Relaxed surfaces of Ba2ScO3I (P4/nmm)

Miller indices refer to the conventional cell with roughly a = 4.2 Å, c = 17.1 Å. A slab's termination, or an adsorbate's site, needn't be the most stable one. Unless it was free, the lattice is the bulk crystal's, which may come from another functional.

A (001) slab (4 Ba, 2 I, 6 O and 2 Sc atoms), relaxed in r2SCAN+rVV10:
14
Lattice="4.1806 0 0 0 4.1806 0 0 0 29.357" pbc="T T F"
I 1.045 1.045 7.703
Ba 3.135 3.135 9.485
O 3.135 1.045 11.211
O 1.045 3.135 11.211
Sc 1.045 1.045 11.527
Ba 3.135 3.135 13.248
O 1.045 1.045 13.488
O 3.135 3.135 15.869
Ba 1.045 1.045 16.109
Sc 3.135 3.135 17.83
O 3.135 1.045 18.146
O 1.045 3.135 18.146
Ba 1.045 1.045 19.872
I 3.135 3.135 21.654

A (001) slab (8 Ba, 4 I, 12 O and 4 Sc atoms), relaxed in r2SCAN+rVV10 with the first 14 atoms held:
28
Lattice="4.1806 0 0 0 4.1806 0 0 0 45.615" pbc="T T F"
O 3.135 3.135 15.842
Ba 1.045 1.045 16.083
Sc 3.135 3.135 17.79
O 3.135 1.045 18.093
O 1.045 3.135 18.093
Ba 1.045 1.045 19.783
I 3.135 3.135 21.457
I 1.045 1.045 24.158
Ba 3.135 3.135 25.832
O 3.135 1.045 27.522
O 1.045 3.135 27.522
Sc 1.045 1.045 27.825
Ba 3.135 3.135 29.532
O 1.045 1.045 29.773
I 1.045 1.045 7.677
Ba 3.135 3.135 9.458
O 3.135 1.045 11.184
O 1.045 3.135 11.184
Sc 1.045 1.045 11.499
Ba 3.135 3.135 13.222
O 1.045 1.045 13.462
O 3.135 3.135 32.153
Ba 1.045 1.045 32.393
Sc 3.135 3.135 34.116
O 3.135 1.045 34.431
O 1.045 3.135 34.431
Ba 1.045 1.045 36.157
I 3.135 3.135 37.938
